Relaxed point defects in Ga2S2Sb (P-3)

Each is one defect in a periodic cell, named by the atoms that it adds and removes. Nearby atoms may have rearranged, and its site needn't be the most stable one. Unless it was free, the lattice is the bulk crystal's, which may come from another functional.

S in place of one Ga atom (Ga71S73Sb36, charge -2, atomic moments summing to 0.6 μB), relaxed in r2SCAN+rVV10:
180
Lattice="10.7136 6.1855 0 0 12.371 0 0 0 34.8295" pbc="T T T"
S 3.421 12.096 0.553
Ga 5.339 9.338 1.246
Ga 3.573 6.187 1.293
Ga 7.114 6.176 1.253
Ga 8.967 9.215 1.3
Ga 7.103 12.317 1.281
Ga 10.694 12.342 1.267
Ga 8.942 15.424 1.305
Ga 1.95 2.956 1.442
Ga 1.826 9.433 1.383
Ga 5.24 15.33 1.434
Ga 0.157 12.251 1.457
S 5.364 5.146 2.32
S 8.862 5.142 2.308
S 1.768 5.162 2.311
S 7.132 8.237 2.317
S 3.611 8.251 2.342
S 5.335 11.348 2.324
S 8.92 11.281 2.332
S 10.71 14.361 2.332
S 0.034 2.021 2.392
S 7.17 14.376 2.356
S 3.6 2.229 2.77
S 1.497 11.108 2.843
Sb 2.345 4.22 5.844
Sb 5.946 6.271 5.819
Sb 2.315 8.329 5.826
Sb 5.937 10.371 5.764
Sb 2.346 12.514 5.828
Sb 5.935 14.514 5.824
Sb 9.526 16.555 5.832
Sb 9.507 8.313 5.875
Sb 9.5 12.474 5.857
Sb 4.751 4.215 7.437
Sb 4.724 8.341 7.405
Sb 1.195 10.422 7.446
Sb 8.287 10.4 7.433
Sb 4.759 12.423 7.409
Sb 1.171 2.18 7.502
Sb 8.311 6.233 7.462
Sb 1.156 6.277 7.486
Sb 8.298 14.532 7.478
S 0.032 4.118 11.091
S 3.588 4.112 11.11
S 1.828 7.221 11.117
S 5.395 7.196 11.104
S 8.97 7.22 11.112
S 0.018 10.297 11.11
S 3.604 10.302 11.091
S 7.162 10.298 11.113
S 1.825 13.378 11.111
S 5.396 13.405 11.106
S 8.968 13.379 11.109
S 7.175 16.489 11.089
Ga 0.044 2.062 12.178
Ga 5.388 5.136 12.174
Ga 1.81 5.151 12.18
Ga 0.031 8.236 12.187
Ga 3.618 8.247 12.18
Ga 7.173 8.235 12.184
Ga 1.816 11.318 12.179
Ga 5.381 11.339 12.177
Ga 8.96 11.32 12.181
Ga 3.604 14.421 12.184
Ga 7.185 14.431 12.173
Ga 8.954 17.522 12.177
Ga 0.039 2.059 14.62
Ga 1.81 5.149 14.622
Ga 5.385 5.139 14.618
Ga 0.029 8.238 14.625
Ga 3.612 8.244 14.622
Ga 7.171 8.235 14.623
Ga 1.814 11.321 14.621
Ga 5.381 11.337 14.62
Ga 8.957 11.322 14.623
Ga 3.602 14.422 14.624
Ga 7.181 14.429 14.617
Ga 8.953 17.521 14.62
S 0.03 4.116 15.719
S 3.596 4.115 15.708
S 1.822 7.213 15.707
S 5.389 7.2 15.712
S 8.964 7.212 15.707
S 0.023 10.301 15.711
S 3.602 10.302 15.717
S 7.165 10.299 15.708
S 1.817 13.386 15.708
S 5.393 13.398 15.708
S 8.958 13.387 15.709
S 7.172 16.487 15.713
S 3.533 2.064 19.041
S 1.745 5.163 19.046
S 5.313 5.154 19.048
S 8.887 5.163 19.048
S 3.537 8.249 19.047
S 10.679 8.249 19.047
S 7.103 8.251 19.043
S 1.742 11.339 19.048
S 5.317 11.348 19.049
S 8.883 11.34 19.048
S 7.108 14.435 19.049
S 10.674 14.436 19.042
Ga 1.752 1.031 20.128
Ga 3.525 4.123 20.128
Ga 7.103 4.127 20.126
Ga 1.747 7.225 20.128
Ga 5.323 7.216 20.129
Ga 8.889 7.226 20.13
Ga 3.532 10.312 20.125
Ga 7.097 10.309 20.132
Ga 10.674 10.313 20.123
Ga 5.318 13.411 20.13
Ga 8.894 13.401 20.131
Ga 10.667 16.495 20.13
Ga 1.753 1.029 22.567
Ga 3.521 4.122 22.567
Ga 7.1 4.127 22.563
Ga 1.744 7.228 22.567
Ga 5.323 7.214 22.569
Ga 8.887 7.228 22.569
Ga 3.53 10.312 22.562
Ga 7.093 10.308 22.572
Ga 10.672 10.313 22.56
Ga 5.316 13.414 22.569
Ga 8.895 13.4 22.57
Ga 10.663 16.493 22.569
S 5.308 5.147 23.641
S 1.737 5.168 23.638
S 8.88 5.168 23.642
S 3.541 8.25 23.64
S 10.685 8.252 23.638
S 1.738 11.333 23.64
S 8.881 11.333 23.643
S 5.308 11.353 23.642
S 7.112 14.436 23.641
S 3.529 2.065 23.656
S 7.101 8.249 23.658
S 10.673 14.436 23.657
Sb 2.394 4.148 27.387
Sb 5.947 6.201 27.395
Sb 2.363 8.269 27.42
Sb 9.495 8.263 27.392
Sb 5.968 10.309 27.398
Sb 2.358 12.398 27.376
Sb 9.516 12.417 27.404
Sb 5.937 14.443 27.414
Sb 9.523 16.507 27.413
Sb 1.177 2.098 28.993
Sb 4.764 4.147 29.029
Sb 1.185 6.19 29.025
Sb 8.321 6.2 29.022
Sb 4.762 8.263 29.021
Sb 8.351 10.341 29.019
Sb 1.192 10.351 29.028
Sb 4.736 12.365 28.993
Sb 8.317 14.467 29.039
S 3.598 10.127 32.341
S 1.778 13.368 32.506
S 5.493 13.422 32.453
S 5.397 7.143 32.564
S 1.818 7.2 32.646
S 7.187 10.247 32.6
S 0.034 10.273 32.645
S 8.981 13.343 32.582
S 0.085 4.034 32.655
S 3.593 4.054 32.662
S 9.028 7.137 32.682
S 7.143 16.42 32.66
Ga 3.675 12.257 33.239
Ga 5.346 9.236 33.629
Ga 0.036 6.123 33.687
Ga 3.606 6.147 33.696
Ga 7.173 6.141 33.679
Ga 8.98 9.217 33.708
Ga 1.86 9.295 33.745
Ga 7.176 12.33 33.668
Ga 8.965 15.403 33.708
Ga 1.867 2.967 33.804
Ga 0.138 12.298 33.814
Ga 5.351 15.366 33.794

S in place of one Sb atom (Ga72S73Sb35, charge +1), loosely relaxed in r2SCAN+rVV10:
180
Lattice="10.7136 6.1855 0 0 12.371 0 0 0 34.8295" pbc="T T T"
Ga 1.802 3.103 1.236
Ga 0.007 6.189 1.245
Ga 3.584 6.188 1.237
Ga 7.146 6.19 1.235
Ga 1.798 9.274 1.241
Ga 5.374 9.285 1.24
Ga 8.935 9.279 1.229
Ga 0.013 12.372 1.236
Ga 3.574 12.376 1.229
Ga 7.154 12.373 1.23
Ga 5.369 15.461 1.228
Ga 8.945 15.471 1.231
S 0.016 2.067 2.312
S 5.363 5.146 2.321
S 1.798 5.165 2.334
S 8.933 5.166 2.317
S 7.156 8.248 2.336
S 0.009 8.251 2.333
S 3.594 8.25 2.325
S 1.797 11.334 2.33
S 8.932 11.332 2.322
S 5.359 11.354 2.317
S 3.583 14.435 2.325
S 7.163 14.436 2.309
Sb 2.372 8.197 5.943
Sb 5.959 10.231 5.874
Sb 2.292 12.483 5.915
Sb 5.972 14.416 5.924
Sb 9.506 16.46 5.926
Sb 2.308 3.999 5.963
Sb 5.95 6.178 5.975
Sb 9.629 8.234 6.001
Sb 9.502 12.408 5.977
S 1.192 2.043 7.303
Sb 4.751 12.341 7.505
Sb 4.732 4.063 7.56
Sb 1.167 6.111 7.597
Sb 8.387 6.156 7.596
Sb 4.753 8.253 7.593
Sb 1.175 10.346 7.551
Sb 8.334 10.326 7.59
Sb 8.311 14.456 7.62
S 3.55 4.127 11.2
S 7.138 4.127 11.166
S 1.793 7.235 11.193
S 5.363 7.201 11.196
S 8.931 7.235 11.201
S 3.569 10.313 11.166
S 7.123 10.31 11.198
S 10.711 10.311 11.167
S 1.786 13.395 11.163
S 5.363 13.418 11.183
S 8.936 13.384 11.201
S 10.69 16.495 11.189
Ga 0.018 2.071 12.27
Ga 3.561 2.056 12.269
Ga 5.354 5.139 12.279
Ga 1.766 5.168 12.275
Ga 8.91 5.165 12.273
Ga 7.136 8.25 12.286
Ga 0 8.25 12.282
Ga 3.585 8.26 12.274
Ga 1.778 11.336 12.258
Ga 8.926 11.321 12.28
Ga 5.34 11.354 12.271
Ga 7.153 14.443 12.27
Ga 0.012 2.07 14.71
Ga 3.568 2.059 14.705
Ga 5.355 5.144 14.716
Ga 1.77 5.165 14.713
Ga 8.915 5.162 14.71
Ga 0 8.25 14.716
Ga 3.58 8.255 14.712
Ga 7.136 8.25 14.72
Ga 1.781 11.335 14.699
Ga 8.924 11.327 14.718
Ga 5.345 11.351 14.709
Ga 7.15 14.441 14.708
S 3.558 4.123 15.776
S 7.142 4.124 15.795
S 1.791 7.226 15.785
S 5.355 7.208 15.787
S 8.934 7.226 15.778
S 3.565 10.315 15.785
S 7.128 10.314 15.786
S 10.712 10.309 15.797
S 1.788 13.394 15.781
S 5.36 13.413 15.779
S 8.928 13.396 15.78
S 10.705 16.501 15.777
S 0.008 2.061 19.028
S 3.569 2.062 19.016
S 5.348 5.147 19.028
S 1.78 5.165 19.028
S 8.922 5.164 19.028
S 3.579 8.246 19.028
S 7.141 8.247 19.016
S 1.777 11.332 19.028
S 8.919 11.332 19.028
S 5.351 11.351 19.028
S 7.151 14.431 19.028
S 10.711 14.433 19.016
Ga 3.557 4.118 20.103
Ga 7.14 4.124 20.101
Ga 1.785 7.23 20.103
Ga 5.365 7.209 20.103
Ga 8.928 7.229 20.103
Ga 3.57 10.31 20.101
Ga 7.128 10.303 20.103
Ga 10.712 10.311 20.101
Ga 1.794 13.394 20.103
Ga 5.356 13.416 20.103
Ga 8.937 13.394 20.103
Ga 10.7 16.49 20.103
Ga 3.553 4.115 22.543
Ga 7.141 4.124 22.538
Ga 1.785 7.235 22.543
Ga 5.37 7.206 22.542
Ga 8.928 7.234 22.542
Ga 3.57 10.31 22.538
Ga 7.124 10.301 22.543
Ga 10.712 10.311 22.538
Ga 1.798 13.392 22.542
Ga 5.356 13.421 22.543
Ga 8.941 13.392 22.542
Ga 10.696 16.487 22.543
S 0.017 2.062 23.616
S 3.569 2.061 23.642
S 5.345 5.139 23.617
S 1.775 5.172 23.617
S 8.917 5.171 23.617
S 3.588 8.248 23.616
S 7.14 8.247 23.641
S 1.774 11.324 23.617
S 8.916 11.324 23.617
S 5.346 11.358 23.617
S 7.16 14.433 23.616
S 10.712 14.433 23.642
Sb 2.389 4.109 27.262
Sb 5.952 6.196 27.261
Sb 2.363 8.234 27.26
Sb 9.509 8.235 27.263
Sb 5.962 10.294 27.263
Sb 2.378 12.382 27.263
Sb 9.524 12.383 27.272
Sb 5.937 14.418 27.264
Sb 9.528 16.482 27.262
Sb 1.175 2.07 28.879
Sb 4.774 4.128 28.876
Sb 1.193 6.171 28.868
Sb 8.334 6.175 28.873
Sb 4.745 8.257 28.875
Sb 1.201 10.314 28.878
Sb 8.349 10.314 28.879
Sb 4.76 12.356 28.875
Sb 8.318 14.446 28.883
S 0.006 4.127 32.545
S 3.58 10.309 32.548
S 7.152 16.498 32.542
S 3.565 4.129 32.554
S 1.796 7.23 32.565
S 5.368 7.208 32.56
S 8.943 7.224 32.561
S 0.001 10.31 32.554
S 7.134 10.308 32.55
S 1.798 13.4 32.558
S 5.369 13.414 32.554
S 8.944 13.391 32.563
Ga 1.787 3.096 33.63
Ga 5.363 3.105 33.622
Ga 0.017 6.181 33.639
Ga 3.577 6.188 33.634
Ga 7.156 6.183 33.63
Ga 1.793 9.291 33.636
Ga 5.361 9.274 33.633
Ga 8.93 9.288 33.623
Ga 0.014 12.369 33.633
Ga 3.586 12.371 33.624
Ga 7.148 12.369 33.627
Ga 8.933 15.462 33.626

S in place of one Sb atom (Ga72S73Sb35, charge -1), loosely relaxed in r2SCAN+rVV10:
180
Lattice="10.7136 6.1855 0 0 12.371 0 0 0 34.8295" pbc="T T T"
Ga 1.817 3.125 1.247
Ga 7.155 12.395 1.248
Ga 0.022 0.022 1.284
Ga 5.378 3.107 1.257
Ga 0.023 6.204 1.282
Ga 3.586 6.207 1.276
Ga 7.162 6.214 1.278
Ga 1.81 9.302 1.288
Ga 5.38 9.298 1.27
Ga 8.936 9.284 1.263
Ga 3.583 12.398 1.26
Ga 8.955 15.495 1.271
S 0.039 2.099 2.319
S 3.591 2.086 2.337
S 5.372 5.161 2.331
S 8.932 11.35 2.319
S 5.368 11.376 2.327
S 7.173 14.452 2.328
S 1.806 5.174 2.361
S 8.945 5.183 2.354
S 0.02 8.267 2.355
S 3.599 8.267 2.353
S 7.156 8.27 2.357
S 1.809 11.363 2.368
Sb 9.531 7.913 5.592
Sb 6 10.173 5.796
Sb 9.641 12.204 5.84
Sb 5.83 14.349 5.88
Sb 9.469 16.278 5.92
Sb 5.954 6.121 5.961
Sb 2.384 8.301 6.074
Sb 1.87 12.778 6.102
Sb 2.458 3.971 6.326
Sb 8.534 10.001 7.27
Sb 4.678 12.187 7.322
Sb 8.396 6.089 7.436
Sb 8.245 14.167 7.428
Sb 4.848 8.246 7.562
Sb 1.042 10.418 7.589
Sb 4.933 4.053 7.663
Sb 1.118 6.204 7.652
S 1.949 2.126 7.898
S 7.138 4.124 11.149
S 3.563 10.308 11.141
S 7.126 10.309 11.141
S 10.711 10.307 11.137
S 5.356 13.413 11.132
S 3.54 4.127 11.168
S 1.791 7.238 11.19
S 5.357 7.199 11.177
S 8.929 7.226 11.162
S 1.777 13.374 11.166
S 8.933 13.388 11.171
S 10.685 16.489 11.191
Ga 0.007 2.067 12.228
Ga 5.345 5.133 12.236
Ga 1.761 5.162 12.24
Ga 8.903 5.167 12.245
Ga 3.585 8.263 12.247
Ga 7.141 8.254 12.229
Ga 1.779 11.32 12.242
Ga 8.921 11.319 12.224
Ga 5.344 11.353 12.212
Ga 3.563 14.423 12.219
Ga 7.138 14.432 12.224
Ga 10.701 14.428 12.259
Ga 0.002 2.066 14.67
Ga 3.563 2.061 14.662
Ga 5.349 5.139 14.675
Ga 1.769 5.162 14.678
Ga 8.911 5.163 14.682
Ga 3.58 8.255 14.683
Ga 7.136 8.251 14.67
Ga 1.779 11.325 14.679
Ga 8.92 11.327 14.668
Ga 5.342 11.351 14.659
Ga 7.144 14.434 14.668
Ga 10.706 14.431 14.69
S 3.555 4.12 15.755
S 7.135 4.118 15.768
S 1.79 7.223 15.765
S 5.36 7.205 15.757
S 8.925 7.228 15.759
S 3.572 10.314 15.77
S 7.124 10.314 15.751
S 10.705 10.309 15.767
S 1.784 13.395 15.753
S 5.352 13.408 15.751
S 8.92 13.389 15.759
S 10.698 16.497 15.765
S 3.56 2.061 19.017
S 5.338 5.146 19.029
S 1.771 5.163 19.03
S 8.913 5.163 19.03
S 3.57 8.246 19.03
S 7.131 8.247 19.018
S 10.712 8.245 19.03
S 1.768 11.331 19.029
S 8.91 11.331 19.029
S 5.343 11.35 19.03
S 7.141 14.431 19.03
S 10.702 14.432 19.018
Ga 3.548 4.116 20.103
Ga 7.13 4.123 20.1
Ga 1.776 7.229 20.102
Ga 5.356 7.208 20.101
Ga 8.918 7.229 20.102
Ga 3.561 10.309 20.1
Ga 7.119 10.303 20.103
Ga 10.702 10.309 20.1
Ga 1.785 13.393 20.101
Ga 5.347 13.415 20.103
Ga 8.927 13.393 20.101
Ga 10.691 16.489 20.103
Ga 3.546 4.115 22.543
Ga 7.133 4.123 22.537
Ga 1.777 7.234 22.542
Ga 5.362 7.205 22.542
Ga 8.92 7.233 22.542
Ga 3.562 10.309 22.538
Ga 7.118 10.301 22.544
Ga 10.704 10.309 22.537
Ga 1.791 13.39 22.542
Ga 5.349 13.419 22.543
Ga 8.934 13.39 22.542
Ga 10.689 16.487 22.543
S 0.01 2.061 23.617
S 3.561 2.061 23.643
S 5.337 5.138 23.619
S 1.767 5.171 23.618
S 8.909 5.171 23.618
S 3.581 8.246 23.617
S 7.133 8.246 23.643
S 1.766 11.323 23.619
S 8.909 11.324 23.62
S 5.338 11.357 23.618
S 7.153 14.432 23.617
S 10.704 14.432 23.643
Sb 2.39 4.109 27.278
Sb 5.955 6.196 27.277
Sb 2.366 8.234 27.283
Sb 9.512 8.235 27.28
Sb 5.964 10.293 27.279
Sb 2.381 12.379 27.281
Sb 9.526 12.382 27.286
Sb 5.939 14.415 27.279
Sb 9.531 16.481 27.277
Sb 1.179 2.07 28.897
Sb 4.777 4.128 28.889
Sb 1.195 6.169 28.887
Sb 8.336 6.173 28.89
Sb 4.75 8.256 28.895
Sb 1.201 10.312 28.9
Sb 8.35 10.314 28.897
Sb 4.764 12.354 28.892
Sb 8.319 14.444 28.899
S 1.8 1.047 32.58
S 0.009 4.149 32.569
S 7.161 4.146 32.571
S 3.584 4.154 32.565
S 5.378 7.23 32.592
S 8.951 7.241 32.581
S 1.804 7.25 32.59
S 0.011 10.332 32.586
S 3.579 10.332 32.561
S 7.145 10.329 32.574
S 5.371 13.431 32.567
S 8.955 13.418 32.586
Ga 1.803 3.122 33.649
Ga 0.017 0.022 33.677
Ga 5.371 3.119 33.654
Ga 0.024 6.202 33.675
Ga 3.586 6.206 33.671
Ga 7.168 6.205 33.673
Ga 1.803 9.311 33.677
Ga 5.362 9.304 33.666
Ga 8.937 9.301 33.662
Ga 3.588 12.39 33.657
Ga 7.154 12.394 33.652
Ga 8.943 15.487 33.668
